Relaxed crystal structures

CoIn3 (P42/mnm), relaxed in revTPSS:
{"group": "P4_2/mnm", "cell": {"a": 6.751, "c": 6.966}, "sites": [["Co", "4f", 0.1484, 0.1484, 0], ["In", "4c", 0, 0.5, 0], ["In", "8j", 0.3451, 0.3451, 0.255]]}

TlIn3 (P4/mmm), relaxed in r2SCAN:
{"group": "P4/mmm", "cell": {"a": 3.241, "c": 10.427}, "sites": [["Tl", "1a", 0, 0, 0], ["In", "1b", 0, 0, 0.5], ["In", "2h", 0.5, 0.5, 0.2625]]}

TlIn3 (Pm-3m), relaxed in r2SCAN:
{"group": "Pm-3m", "cell": {"a": 4.781}, "sites": [["Tl", "1a", 0, 0, 0], ["In", "3c", 0, 0.5, 0.5]]}
